Relaxed point defects in NaBC (P63/mmc)

Each is one defect in a periodic cell, named by the atoms that it adds and removes. Nearby atoms may have rearranged, and its site needn't be the most stable one. Unless it was free, the lattice is the bulk crystal's, which may come from another functional.

One C vacancy (B24C23Na24, charge +4), loosely relaxed in r2SCAN+rVV10:
71
Lattice="-8.4152 -4.8585 0 0 -9.7171 0 -5.6102 0 8.2764" pbc="T T T"
Na -8.383 -9.74 0.024
Na -2.814 -9.678 0.025
Na -5.642 -4.883 0.021
B -8.384 -12.928 2.081
C -8.44 -11.356 2.081
C -5.635 -11.356 2.069
B -9.787 -10.5 2.066
B -6.978 -10.5 2.077
B -4.178 -10.501 2.059
C -7.037 -8.926 2.068
C -4.232 -8.925 2.068
C -1.426 -8.926 2.075
B -8.385 -8.068 2.06
B -5.577 -8.069 2.068
B -2.77 -8.066 2.074
C -8.44 -6.497 2.066
C -5.635 -6.498 2.068
C -2.829 -6.496 2.067
B -9.784 -5.641 2.068
B -6.984 -5.641 2.076
B -4.172 -5.639 2.06
C -7.039 -4.069 2.081
C -4.231 -4.067 2.06
C -1.428 -4.068 2.054
B -5.578 -3.211 2.067
B -2.773 -3.211 2.052
C -2.832 -1.638 2.054
Na -11.214 -9.713 4.137
Na -8.423 -9.674 4.109
Na -5.621 -9.715 4.146
Na -2.841 -9.731 4.116
Na -9.83 -7.279 4.137
Na -7.008 -7.28 4.142
Na -4.206 -7.296 4.146
Na -5.583 -4.884 4.113
Na -4.215 -2.441 4.143
Na -9.811 -12.152 4.185
Na -8.423 -4.84 4.186
Na -7.027 -2.434 4.181
C -11.239 -12.954 6.209
B -11.24 -11.328 6.207
B -8.425 -11.074 6.204
C -12.611 -10.531 6.206
C -9.832 -10.502 6.204
C -7.013 -10.517 6.205
B -12.609 -8.928 6.208
B -9.829 -8.876 6.204
B -7.022 -8.881 6.206
B -4.244 -8.932 6.207
C -11.227 -8.088 6.203
C -8.415 -8.081 6.204
C -5.602 -8.098 6.208
B -11.258 -6.502 6.203
B -8.418 -6.496 6.202
B -5.59 -6.505 6.207
C -9.831 -5.682 6.203
C -6.998 -5.684 6.206
B -10.05 -4.181 6.205
B -6.793 -4.181 6.206
C -5.606 -3.234 6.205
B -5.61 -1.614 6.208
C -4.232 -0.823 6.206
Na -9.811 -12.154 8.225
Na -8.418 -4.844 8.222
Na -7.024 -2.435 8.227
Na -12.621 -12.158 8.272
Na -11.214 -9.714 8.269
Na -5.626 -9.714 8.269
Na -12.628 -7.296 8.265
Na -9.827 -7.278 8.265
Na -7.007 -7.28 8.272

One interstitial C atom (B24C25Na24, charge +2), loosely relaxed in r2SCAN+rVV10:
73
Lattice="-8.4152 -4.8585 0 0 -9.7171 0 -5.6102 0 8.2764" pbc="T T T"
Na -8.392 -14.555 0.008
Na -7.008 -12.135 0.016
Na -8.409 -9.697 0.04
Na -5.607 -9.691 0.028
Na -2.792 -9.704 0.044
Na -6.986 -7.279 0.024
Na -4.203 -7.287 0.026
Na -1.379 -7.284 0.022
Na -5.588 -4.851 0.034
Na -4.253 -12.097 0.147
Na -2.796 -4.914 0.147
Na -1.33 -2.381 0.129
B -8.394 -12.936 2.031
C -8.392 -11.319 2.035
B -6.985 -10.502 2.049
C -1.384 -8.896 2.032
B -2.785 -8.08 2.046
B -6.978 -5.65 2.046
C -6.99 -4.033 2.038
C -5.589 -11.319 2.066
B -9.788 -10.507 2.063
B -4.185 -10.501 2.079
C -9.792 -8.895 2.09
C -6.991 -8.891 2.064
C -4.187 -8.892 2.062
B -8.386 -8.077 2.075
B -5.584 -8.08 2.065
C -8.385 -6.464 2.055
C -5.587 -6.468 2.067
C -2.791 -6.466 2.064
B -4.189 -5.65 2.08
B -9.797 -5.648 2.059
C -4.183 -4.033 2.09
B -5.585 -3.229 2.066
B -2.776 -3.218 2.093
C -2.784 -1.601 2.091
Na -9.865 -12.106 3.984
Na -6.952 -12.099 3.983
Na -8.397 -4.919 3.977
Na -8.398 -9.704 4.082
Na -5.592 -9.694 4.107
Na -2.791 -9.697 4.094
Na -9.809 -7.277 4.109
Na -6.984 -7.286 4.097
Na -4.202 -7.274 4.104
Na -5.593 -4.84 4.09
Na -2.793 -4.833 4.106
Na -4.188 -2.408 4.11
C -8.418 -3.251 5.554
C -11.223 -12.947 6.2
B -11.224 -11.335 6.202
B -8.417 -11.173 6.203
C -12.611 -10.52 6.202
C -9.823 -10.503 6.202
C -7.008 -10.508 6.2
B -12.604 -8.911 6.203
B -9.822 -8.885 6.203
B -7.015 -8.882 6.198
B -4.228 -8.912 6.2
C -11.215 -8.087 6.206
C -8.412 -8.078 6.2
C -5.608 -8.092 6.197
B -11.24 -6.487 6.203
B -8.414 -6.473 6.201
B -5.595 -6.49 6.2
C -9.817 -5.671 6.203
C -6.995 -5.673 6.2
B -9.935 -4.115 6.203
B -6.885 -4.118 6.198
C -5.599 -3.232 6.2
B -5.612 -1.617 6.2
C -4.214 -0.806 6.2
C -8.423 -3.239 6.846

One interstitial C atom (B24C25Na24, charge +1, atomic moments summing to 0.5 μB), loosely relaxed in r2SCAN+rVV10:
73
Lattice="-8.4152 -4.8585 0 0 -9.7171 0 -5.6102 0 8.2764" pbc="T T T"
Na -8.423 -9.691 0.018
Na -5.612 -9.693 0.016
Na -2.793 -9.724 0.021
Na -6.981 -7.265 0.01
Na -4.205 -7.287 0.01
Na -1.391 -7.288 0.002
Na -5.563 -4.832 -0.001
Na -4.26 -12.098 0.14
Na -2.801 -4.92 0.139
Na -1.324 -2.384 0.13
B -8.398 -12.94 2.02
C -8.4 -11.323 2.027
B -6.992 -10.507 2.046
C -1.39 -8.898 2.02
B -2.791 -8.085 2.043
B -6.985 -5.654 2.047
C -6.997 -4.039 2.027
C -5.596 -11.324 2.063
B -9.795 -10.51 2.063
B -4.19 -10.506 2.081
C -9.801 -8.898 2.099
C -6.999 -8.895 2.064
C -4.194 -8.896 2.062
B -8.393 -8.082 2.081
B -5.591 -8.084 2.062
C -8.395 -6.467 2.062
C -5.595 -6.471 2.065
C -2.796 -6.47 2.062
B -9.803 -5.652 2.057
B -4.195 -5.655 2.084
C -4.192 -4.039 2.104
B -5.591 -3.231 2.066
B -2.785 -3.223 2.105
C -2.792 -1.605 2.097
Na -9.872 -12.11 3.99
Na -6.943 -12.094 3.992
Na -8.401 -4.923 3.985
Na -11.18 -14.545 4.126
Na -8.402 -9.728 4.108
Na -5.584 -9.695 4.117
Na -9.811 -7.286 4.128
Na -6.994 -7.291 4.111
Na -4.207 -7.275 4.118
Na -5.613 -4.836 4.112
Na -2.8 -4.841 4.125
Na -4.185 -2.404 4.127
C -8.424 -3.252 5.527
B -12.612 -13.756 6.196
C -11.217 -12.937 6.198
B -11.222 -11.33 6.201
B -8.396 -11.252 6.204
C -12.614 -10.513 6.202
C -9.812 -10.514 6.204
C -6.996 -10.519 6.197
B -12.608 -8.897 6.206
B -9.818 -8.898 6.206
B -7.006 -8.892 6.197
C -11.212 -8.082 6.208
C -8.407 -8.086 6.2
C -5.603 -8.09 6.193
B -11.213 -6.465 6.202
B -8.41 -6.472 6.199
B -5.605 -6.478 6.198
C -12.616 -5.656 6.2
C -9.806 -5.666 6.205
C -7.002 -5.661 6.199
B -9.843 -4.058 6.2
B -6.941 -4.06 6.2
C -5.599 -3.215 6.203
B -5.591 -1.606 6.2
C -8.427 -3.24 6.875
Na -13.994 -14.557 8.267
Na -12.621 -12.132 8.27

One interstitial Na atom (B24C24Na25, charge +1), loosely relaxed in r2SCAN+rVV10:
73
Lattice="-8.4152 -4.8585 0 0 -9.7171 0 -5.6102 0 8.2764" pbc="T T T"
Na -6.94 -11.896 0.025
Na -8.413 -9.723 0.021
Na -5.632 -9.656 0.02
Na -3.035 -9.647 0.015
Na -7.012 -7.288 0.021
Na -4.208 -7.286 0.021
Na -1.403 -7.296 0.019
Na -5.391 -4.926 0.029
Na -2.782 -4.913 0.022
Na -1.465 -2.696 0.013
Na -4.206 -2.43 0.022
Na -7.577 -14.04 0.05
C -9.812 -13.772 2.089
B -8.403 -12.948 2.125
C -8.408 -11.339 2.093
C -5.603 -11.331 2.092
B -9.807 -10.527 2.092
B -7.002 -10.515 2.104
B -4.205 -10.522 2.096
C -9.813 -8.915 2.1
C -7.01 -8.905 2.09
C -4.207 -8.906 2.1
B -8.405 -8.095 2.092
B -5.603 -8.09 2.093
B -2.797 -8.093 2.092
C -8.414 -6.478 2.097
C -5.604 -6.477 2.097
C -2.797 -6.483 2.095
B -6.997 -5.663 2.123
B -4.19 -5.667 2.106
C -4.196 -4.052 2.092
B -5.595 -3.233 2.114
B -2.797 -3.243 2.099
C -2.801 -1.622 2.098
B -9.822 -5.673 2.156
C -6.993 -4.043 2.202
Na -8.426 -9.721 4.141
Na -5.611 -9.715 4.145
Na -9.821 -12.156 4.159
Na -11.219 -9.721 4.16
Na -9.816 -7.305 4.168
Na -7.012 -7.29 4.16
Na -4.21 -7.275 4.15
Na -11.219 -4.86 4.16
Na -8.407 -4.865 4.18
Na -5.594 -4.856 4.167
Na -7.012 -2.433 4.16
Na -4.201 -2.427 4.159
C -7.031 -10.536 6.116
C -11.223 -12.956 6.222
B -11.227 -11.335 6.219
B -8.429 -11.345 6.204
C -12.625 -10.522 6.218
C -9.828 -10.526 6.224
B -12.632 -8.909 6.225
B -9.833 -8.91 6.21
B -7.027 -8.915 6.197
B -4.203 -8.906 6.168
C -11.226 -8.095 6.224
C -8.42 -8.101 6.221
C -5.61 -8.101 6.226
B -11.227 -6.485 6.228
B -8.421 -6.487 6.226
B -5.619 -6.483 6.226
C -12.629 -5.664 6.232
C -9.818 -5.672 6.221
C -7.014 -5.673 6.227
B -9.82 -4.056 6.224
B -7.021 -4.064 6.213
C -8.421 -3.247 6.227
C -5.616 -3.24 6.224
B -5.622 -1.631 6.194
Na -6.469 -0.544 8.274

One interstitial B atom (B25C24Na24, charge +3), loosely relaxed in r2SCAN+rVV10:
73
Lattice="-8.4152 -4.8585 0 0 -9.7171 0 -5.6102 0 8.2764" pbc="T T T"
C -9.787 -13.773 2.061
B -8.407 -12.831 2.065
C -8.407 -11.298 2.058
C -5.606 -11.337 2.057
B -9.809 -10.506 2.058
B -6.992 -10.513 2.058
B -4.207 -10.518 2.059
C -9.809 -8.896 2.06
C -7.002 -8.904 2.059
C -4.191 -8.91 2.058
B -8.4 -8.135 2.061
B -5.589 -8.105 2.058
B -2.829 -8.067 2.058
C -8.405 -6.456 2.063
C -5.572 -6.497 2.059
C -2.791 -6.474 2.057
B -6.9 -5.728 2.061
B -4.185 -5.663 2.058
B -8.409 -4.86 2.061
C -7.035 -4.064 2.06
C -4.205 -4.055 2.057
B -5.557 -3.21 2.059
B -2.799 -3.247 2.058
C -2.826 -1.636 2.06
B -1.497 -0.866 2.059
Na -9.837 -12.124 4.198
Na -11.223 -9.718 4.165
Na -8.423 -9.731 4.171
Na -5.609 -9.721 4.16
Na -9.827 -7.32 4.197
Na -7 -7.313 4.193
Na -4.213 -7.276 4.168
Na -11.247 -4.855 4.191
Na -5.582 -4.854 4.193
Na -6.998 -2.408 4.19
Na -4.191 -2.43 4.166
Na -8.417 -4.859 4.41
C -11.223 -12.951 6.197
B -11.231 -11.335 6.197
B -8.424 -11.34 6.2
C -9.824 -10.53 6.198
C -7.019 -10.53 6.186
B -9.83 -8.919 6.197
B -7.031 -8.909 6.179
B -4.207 -8.904 6.177
C -11.221 -8.1 6.195
C -8.424 -8.1 6.197
C -5.614 -8.096 6.182
B -11.229 -6.485 6.195
B -8.422 -6.493 6.216
B -5.614 -6.483 6.198
C -9.824 -5.673 6.21
C -7.01 -5.669 6.213
C -4.211 -5.666 6.196
B -4.207 -4.055 6.195
B -9.834 -4.049 6.217
B -7.011 -4.049 6.216
C -8.421 -3.235 6.215
C -5.608 -3.244 6.197
B -5.615 -1.636 6.179
C -4.208 -0.812 6.181
Na -5.611 -9.718 7.988
Na -12.604 -12.124 8.201
Na -9.813 -12.14 8.222
Na -11.22 -9.719 8.222
Na -8.445 -9.712 8.2
Na -12.61 -7.318 8.196
Na -9.824 -7.288 8.218
Na -7.023 -7.269 8.205
Na -11.2 -4.859 8.207
Na -8.416 -4.859 8.229
Na -5.605 -4.864 8.218
Na -7.022 -2.451 8.206

One interstitial B atom (B25C24Na24, charge +1), loosely relaxed in r2SCAN+rVV10:
73
Lattice="-8.4152 -4.8585 0 0 -9.7171 0 -5.6102 0 8.2764" pbc="T T T"
B -6.989 -4.035 1.296
B -4.188 -10.511 2.036
C -7.007 -8.909 2.044
C -4.197 -8.905 2.025
B -8.407 -8.102 2.048
B -5.596 -8.104 2.036
B -2.801 -8.084 2.038
C -2.805 -6.472 2.043
B -1.4 -5.655 2.045
C -1.398 -4.047 2.047
B -2.783 -3.225 2.048
C -2.796 -1.614 2.048
B -8.476 -12.911 2.099
C -8.415 -11.327 2.074
C -5.602 -11.329 2.066
B -7.003 -10.522 2.065
C -1.401 -8.906 2.059
C -8.409 -6.483 2.068
C -5.601 -6.489 2.069
B -9.803 -5.662 2.059
B -7.003 -5.744 2.093
B -4.203 -5.661 2.063
C -4.196 -4.047 2.072
B -5.529 -3.192 2.103
C -7.012 -4.044 2.682
Na -9.814 -12.146 4.14
Na -11.213 -9.712 4.129
Na -8.425 -9.71 4.133
Na -5.609 -9.708 4.114
Na -2.809 -9.722 4.106
Na -9.82 -7.296 4.127
Na -7.017 -7.286 4.142
Na -4.201 -7.294 4.113
Na -4.208 -2.433 4.14
Na -7.021 -12.085 4.256
Na -8.464 -4.897 4.251
Na -5.557 -4.884 4.253
C -11.221 -12.958 6.118
B -11.224 -11.34 6.148
B -4.219 -8.91 6.117
C -5.623 -8.098 6.122
B -11.23 -6.494 6.148
C -4.21 -0.811 6.118
B -8.433 -11.336 6.202
C -9.828 -10.525 6.181
C -7.022 -10.531 6.173
B -9.823 -8.912 6.181
B -7.03 -8.913 6.154
C -11.221 -8.102 6.181
C -8.419 -8.096 6.182
B -8.426 -6.485 6.2
B -5.623 -6.484 6.168
C -9.823 -5.674 6.165
C -7.015 -5.674 6.222
C -4.207 -5.659 6.166
B -7.024 -4.057 6.227
B -9.821 -4.046 6.166
B -4.214 -4.046 6.201
C -8.421 -3.234 6.221
C -5.617 -3.239 6.226
B -5.611 -1.629 6.172
Na -12.621 -12.022 8.051
Na -5.706 -9.768 8.073
Na -11.119 -4.926 8.052
Na -9.869 -12.175 8.247
Na -11.214 -9.701 8.238
Na -8.431 -9.725 8.237
Na -9.804 -7.304 8.235
Na -6.975 -7.313 8.24
Na -12.623 -7.24 8.235
Na -5.607 -4.84 8.25
Na -8.404 -4.868 8.252
Na -7.031 -2.431 8.252

One interstitial B atom (B25C24Na24, charge +2, atomic moments summing to 0.5 μB), loosely relaxed in r2SCAN+rVV10:
73
Lattice="-8.4152 -4.8585 0 0 -9.7171 0 -5.6102 0 8.2764" pbc="T T T"
C -9.792 -13.787 2.058
B -8.402 -12.846 2.058
C -8.407 -11.303 2.058
C -5.613 -11.328 2.059
B -9.809 -10.505 2.058
B -6.994 -10.505 2.059
B -4.228 -10.527 2.058
C -9.811 -8.892 2.061
C -7 -8.894 2.059
C -4.189 -8.916 2.058
B -8.406 -8.118 2.058
B -5.584 -8.106 2.061
B -2.816 -8.081 2.058
C -5.571 -6.493 2.062
C -2.788 -6.475 2.06
C -8.409 -6.445 2.062
B -6.898 -5.713 2.062
B -4.174 -5.659 2.059
B -8.389 -4.845 2.055
C -4.197 -4.056 2.062
C -6.995 -4.048 2.061
B -2.812 -3.254 2.062
B -5.585 -3.226 2.059
C -2.83 -1.635 2.06
B -1.51 -0.869 2.061
Na -5.607 -9.719 4.148
Na -4.208 -2.432 4.14
Na -9.834 -12.129 4.175
Na -11.22 -9.712 4.157
Na -8.418 -9.724 4.155
Na -9.838 -7.313 4.174
Na -7.003 -7.306 4.177
Na -4.204 -7.278 4.153
Na -5.579 -4.852 4.175
Na -6.993 -2.419 4.169
Na -2.837 -0.01 4.173
Na -8.43 -4.866 4.391
C -11.221 -12.951 6.193
B -11.226 -11.336 6.193
B -8.423 -11.34 6.189
C -9.821 -10.527 6.193
C -7.017 -10.528 6.173
B -9.829 -8.915 6.197
B -7.03 -8.909 6.177
B -4.204 -8.906 6.177
C -11.221 -8.098 6.2
C -8.422 -8.098 6.197
C -5.611 -8.096 6.179
B -11.23 -6.484 6.202
B -8.422 -6.489 6.218
B -5.611 -6.483 6.198
C -9.824 -5.672 6.22
C -7.008 -5.67 6.214
C -4.208 -5.667 6.197
B -4.207 -4.054 6.201
B -9.832 -4.049 6.213
B -7.012 -4.049 6.219
C -8.419 -3.234 6.212
C -5.608 -3.245 6.2
B -5.616 -1.637 6.181
C -4.209 -0.812 6.182
Na -5.623 -9.725 8
Na -12.597 -12.131 8.218
Na -11.218 -9.721 8.237
Na -8.457 -9.731 8.215
Na -12.617 -7.305 8.215
Na -9.822 -7.288 8.243
Na -7.02 -7.279 8.218
Na -11.193 -4.853 8.224
Na -8.411 -4.855 8.25
Na -5.599 -4.863 8.237
Na -7.036 -2.451 8.223
Na -9.825 -12.146 8.255

C in place of one Na atom (B24C25Na23, charge +1), loosely relaxed in r2SCAN+rVV10:
72
Lattice="-8.4152 -4.8585 0 0 -9.7171 0 -5.6102 0 8.2764" pbc="T T T"
C -0.813 -9.195 1.137
B -8.219 -12.932 2.033
C -8.373 -11.362 2.023
C -5.555 -11.351 2.017
B -9.782 -10.552 2.032
B -6.956 -10.545 2.035
B -4.158 -10.536 2.026
C -9.778 -8.94 2.036
C -6.98 -8.94 2.046
C -4.192 -8.917 2.049
B -5.598 -8.099 2.04
C -4.161 -4.06 2.046
B -2.751 -3.264 2.042
C -2.758 -1.637 2.033
B -8.368 -8.142 2.067
B -2.91 -8.032 2.106
C -8.354 -6.532 2.145
C -5.587 -6.489 2.063
C -2.792 -6.479 2.062
B -9.741 -5.824 2.059
B -6.958 -5.69 2.114
B -4.187 -5.659 2.05
B -5.536 -3.24 2.074
C -6.93 -4.071 2.18
C -9.887 -13.746 2.253
Na -8.404 -9.73 4.129
Na -5.597 -9.734 4.113
Na -4.189 -2.448 4.137
Na -9.812 -12.135 4.194
Na -11.211 -9.726 4.154
Na -9.81 -7.315 4.178
Na -7.009 -7.311 4.162
Na -4.227 -7.264 4.168
Na -11.239 -4.885 4.176
Na -8.397 -4.865 4.212
Na -5.579 -4.86 4.176
Na -6.984 -2.435 4.16
C -7.019 -10.533 6.102
B -7.004 -8.927 6.137
B -4.238 -8.926 6.146
C -5.617 -8.101 6.105
C -4.216 -0.815 6.127
C -11.235 -12.966 6.18
B -11.231 -11.349 6.198
B -8.416 -11.345 6.161
C -9.823 -10.53 6.186
B -9.824 -8.914 6.189
C -11.226 -8.101 6.194
C -8.415 -8.103 6.183
B -11.237 -6.484 6.176
B -8.426 -6.486 6.195
B -5.614 -6.488 6.167
C -9.826 -5.671 6.2
C -7.015 -5.671 6.194
C -4.208 -5.673 6.199
B -9.83 -4.057 6.2
B -7.015 -4.051 6.206
B -4.214 -4.052 6.202
C -8.415 -3.244 6.199
C -5.61 -3.235 6.193
B -5.618 -1.608 6.151
Na -8.352 -9.741 8.141
Na -6.975 -7.311 8.131
Na -12.705 -12.304 8.187
Na -11.226 -9.728 8.224
Na -9.838 -7.278 8.213
Na -12.696 -7.16 8.224
Na -11.368 -4.859 8.227
Na -5.586 -4.856 8.22
Na -8.416 -4.848 8.225
Na -9.812 -2.449 8.222
Na -6.923 -2.286 8.19

C in place of one Na atom (B24C25Na23, charge -1, atomic moments summing to 1 μB), loosely relaxed in r2SCAN+rVV10:
72
Lattice="-8.4152 -4.8585 0 0 -9.7171 0 -5.6102 0 8.2764" pbc="T T T"
Na -7.057 -12.27 0.002
Na -8.401 -9.737 0.003
Na -5.622 -9.694 0.003
Na -1.298 -7.495 0.01
Na -4.218 -7.262 0.019
Na -7.141 -7.095 0.01
Na -2.798 -4.881 0.024
Na -5.737 -4.843 0.015
Na -4.164 -2.407 0.008
Na -2.772 -9.664 0.16
Na -1.354 -2.432 0.162
C -8.411 -11.351 2.039
C -5.605 -11.34 2.035
B -7.005 -10.53 2.029
C -7.007 -8.905 2.035
B -5.604 -8.085 2.047
B -8.408 -12.977 2.099
B -4.195 -10.527 2.071
C -9.817 -8.911 2.079
C -4.201 -8.904 2.066
B -8.399 -8.088 2.098
B -2.788 -8.089 2.115
C -5.612 -6.473 2.076
C -2.798 -6.478 2.082
B -9.791 -5.656 2.148
B -7.018 -5.658 2.12
B -4.202 -5.663 2.075
B -1.393 -5.674 2.055
C -7.006 -4.056 2.12
C -4.204 -4.052 2.082
B -5.6 -3.241 2.071
B -2.799 -3.234 2.099
C -2.796 -1.618 2.122
C -9.812 -13.766 2.18
C -8.409 -6.482 2.182
Na -8.466 -9.678 4.03
Na -5.535 -9.672 4.017
Na -6.994 -2.493 4.036
Na -4.169 -7.266 4.134
Na -9.76 -12.118 4.17
Na -11.218 -9.704 4.153
Na -9.823 -7.274 4.173
Na -6.995 -7.326 4.16
Na -8.398 -4.869 4.192
Na -5.591 -4.868 4.157
Na -11.191 -4.842 4.162
Na -4.228 -2.405 4.155
C -6.998 -10.518 5.549
C -5.57 -8.086 6.144
B -12.601 -13.754 6.181
C -11.195 -12.941 6.218
B -11.194 -11.322 6.227
B -8.382 -11.317 6.219
C -12.598 -10.511 6.216
C -9.789 -10.504 6.234
B -12.609 -8.89 6.227
B -9.801 -8.894 6.234
B -6.975 -8.892 6.206
C -11.2 -8.078 6.223
C -8.403 -8.089 6.235
B -11.211 -6.455 6.209
B -8.394 -6.478 6.246
B -5.583 -6.483 6.198
C -9.792 -5.654 6.246
C -6.985 -5.66 6.234
B -9.792 -4.036 6.244
B -6.991 -4.042 6.239
C -8.381 -3.226 6.247
C -5.594 -3.231 6.226
B -5.577 -1.594 6.204
C -4.178 -0.783 6.15
C -6.896 -10.462 6.944

C in place of one Na atom (B24C25Na23, charge -3), loosely relaxed in r2SCAN+rVV10:
72
Lattice="-8.4152 -4.8585 0 0 -9.7171 0 -5.6102 0 8.2764" pbc="T T T"
Na -7.186 -12.393 0.03
Na -4.123 -7.328 0.026
Na -5.715 -4.888 0.014
Na -2.772 -4.813 0.011
Na -4.226 -2.458 0.01
Na -1.281 -2.154 0.035
C -1.304 -8.983 1.284
C -8.398 -11.352 2.029
C -5.596 -11.371 2.028
B -7.012 -10.568 2.014
B -4.201 -10.563 2.018
B -9.783 -10.525 2.022
C -4.175 -8.958 2.003
C -9.783 -8.907 2.031
C -6.981 -8.931 2.011
B -2.681 -8.176 2.012
B -5.549 -8.141 2.01
C -5.563 -6.507 2.036
C -2.744 -6.483 2.022
B -4.146 -5.692 2.031
C -4.171 -4.074 2.049
B -2.773 -3.218 2.035
C -2.797 -1.627 2.038
B -8.446 -13.039 2.057
B -8.366 -8.084 2.051
C -8.345 -6.493 2.123
B -6.966 -5.694 2.085
B -9.768 -5.607 2.063
C -6.969 -4.091 2.129
B -5.606 -3.284 2.068
C -9.798 -13.792 2.764
Na -5.611 -9.753 4.043
Na -4.1 -7.351 4.021
Na -7.066 -12.195 4.063
Na -8.403 -9.697 4.057
Na -6.948 -7.319 4.075
Na -9.798 -7.211 4.056
Na -5.555 -4.9 4.107
Na -2.772 -4.837 4.076
Na -4.222 -2.456 4.082
Na -9.805 -12.066 4.187
Na -8.311 -4.917 4.215
Na -2.877 -0.065 4.185
C -7.003 -10.531 6.078
B -6.991 -8.925 6.112
C -8.4 -8.1 6.131
C -5.596 -8.104 6.076
B -5.595 -6.494 6.142
B -5.606 -1.614 6.142
C -4.2 -0.817 6.148
C -11.219 -12.964 6.222
B -11.226 -11.347 6.198
B -8.401 -11.343 6.16
C -9.812 -10.528 6.169
B -9.81 -8.911 6.155
B -4.217 -8.924 6.159
C -11.207 -8.098 6.176
B -11.214 -6.485 6.194
B -8.407 -6.488 6.192
C -9.804 -5.673 6.236
C -6.992 -5.667 6.193
C -4.197 -5.67 6.175
B -9.816 -4.057 6.229
B -7.003 -4.043 6.215
B -4.199 -4.05 6.183
C -8.403 -3.238 6.231
C -5.596 -3.233 6.183
Na -8.422 -9.771 8.129
Na -6.957 -7.273 8.136
Na -11.246 -9.764 8.257
Na -14.011 -9.692 8.264
Na -12.65 -7.182 8.27

C in place of one Na atom (B24C25Na23, charge -2, atomic moments summing to 0.5 μB), loosely relaxed in r2SCAN+rVV10:
72
Lattice="-8.4152 -4.8585 0 0 -9.7171 0 -5.6102 0 8.2764" pbc="T T T"
Na -7.168 -12.373 0.017
C -1.279 -8.974 1.298
C -8.388 -11.352 2.028
C -5.587 -11.363 2.029
B -7.004 -10.563 2.015
B -4.196 -10.56 2.022
B -9.777 -10.535 2.024
C -4.165 -8.953 2.003
C -9.784 -8.916 2.032
C -6.973 -8.926 2.014
B -2.73 -8.16 2.02
B -8.367 -8.094 2.046
B -5.558 -8.127 2.01
C -5.57 -6.501 2.038
C -2.752 -6.491 2.023
B -4.152 -5.686 2.032
C -4.169 -4.069 2.046
B -2.77 -3.234 2.036
C -2.787 -1.625 2.039
B -8.423 -13.024 2.056
C -8.361 -6.496 2.112
B -9.782 -5.657 2.059
B -6.971 -5.683 2.084
C -6.964 -4.083 2.127
B -5.602 -3.275 2.065
C -9.786 -13.782 2.735
Na -7.058 -12.186 4.072
Na -5.605 -9.752 4.058
Na -8.399 -9.707 4.068
Na -6.965 -7.313 4.084
Na -4.126 -7.337 4.059
Na -9.797 -7.238 4.086
Na -5.56 -4.882 4.117
Na -2.781 -4.849 4.097
Na -4.222 -2.456 4.093
Na -9.803 -12.078 4.202
Na -8.32 -4.897 4.232
Na -2.861 -0.059 4.206
C -7.001 -10.527 6.08
B -6.993 -8.921 6.113
C -8.404 -8.101 6.133
C -5.594 -8.106 6.076
B -5.596 -6.496 6.142
B -5.609 -1.614 6.143
C -4.204 -0.817 6.145
C -11.217 -12.962 6.219
B -11.226 -11.347 6.199
B -8.398 -11.343 6.161
C -9.81 -10.532 6.171
B -9.813 -8.915 6.155
B -4.216 -8.925 6.163
C -11.208 -8.097 6.177
B -11.218 -6.484 6.194
B -8.404 -6.488 6.187
C -9.804 -5.676 6.231
C -6.99 -5.664 6.191
C -4.199 -5.672 6.176
B -9.816 -4.06 6.232
B -4.198 -4.052 6.186
B -7.002 -4.041 6.218
C -8.405 -3.238 6.232
C -5.595 -3.236 6.186
Na -8.404 -9.766 8.112
Na -6.949 -7.281 8.118
Na -11.24 -9.76 8.249
Na -14.002 -9.699 8.256
Na -9.756 -7.324 8.27
Na -12.656 -7.18 8.256
Na -11.331 -4.882 8.275
Na -8.391 -4.831 8.266
Na -9.834 -2.455 8.274
Na -6.903 -2.197 8.272

Na in place of one C atom (B24C23Na25, charge +1), loosely relaxed in r2SCAN+rVV10:
72
Lattice="-8.4152 -4.8585 0 0 -9.7171 0 -5.6102 0 8.2764" pbc="T T T"
Na -8.408 -14.563 0.01
Na -8.39 -9.698 0.025
Na -2.776 -9.715 0.019
Na -6.999 -7.291 0.017
Na -4.183 -7.293 0.004
Na -4.225 -12.08 0.068
Na -2.755 -4.909 0.077
Na -5.628 -4.876 0.196
B -8.394 -12.94 2.043
C -8.4 -11.326 2.031
B -6.994 -10.516 2.043
B -4.196 -10.516 2.046
C -4.197 -8.899 2.035
C -1.385 -8.901 2.042
B -2.786 -8.083 2.035
B -9.797 -5.664 2.045
C -5.599 -11.329 2.054
B -9.793 -10.512 2.053
C -9.799 -8.902 2.079
C -6.999 -8.901 2.055
B -8.396 -8.086 2.064
B -5.595 -8.09 2.057
C -8.4 -6.474 2.056
C -5.595 -6.478 2.077
C -2.791 -6.472 2.057
B -6.996 -5.664 2.065
B -4.184 -5.66 2.076
C -7.004 -4.041 2.054
C -4.191 -4.04 2.068
B -5.595 -3.224 2.064
B -2.78 -3.228 2.067
C -2.793 -1.618 2.061
Na -2.829 -9.726 3.914
Na -9.834 -12.072 4.033
Na -8.374 -4.906 4.04
Na -6.955 -12.105 4.116
Na -11.203 -9.699 4.12
Na -8.383 -9.706 4.084
Na -5.61 -9.705 4.093
Na -9.794 -7.297 4.115
Na -6.998 -7.284 4.122
Na -4.199 -7.267 4.111
Na -5.588 -4.838 4.09
Na -4.192 -2.429 4.105
C -11.311 -12.934 6.19
B -11.208 -11.329 6.19
B -8.33 -11.075 6.185
C -12.602 -10.517 6.192
C -9.782 -10.531 6.192
C -6.943 -10.469 6.192
B -12.576 -8.92 6.195
B -9.787 -8.892 6.198
B -7 -8.864 6.193
B -4.282 -8.888 6.187
C -11.199 -8.125 6.204
C -8.395 -8.082 6.196
C -5.616 -8.065 6.183
B -11.234 -6.558 6.199
B -8.4 -6.465 6.193
B -5.582 -6.467 6.189
C -9.845 -5.758 6.195
C -12.587 -5.652 6.193
C -6.994 -5.63 6.193
B -10.733 -4.575 6.195
B -6.74 -4.1 6.2
Na -8.937 -3.539 6.198
C -5.522 -3.201 6.195
B -5.558 -1.588 6.195
Na -12.616 -12.127 8.271
Na -11.211 -9.703 8.266
Na -6.996 -7.274 8.259
Na -6.955 -2.398 8.272
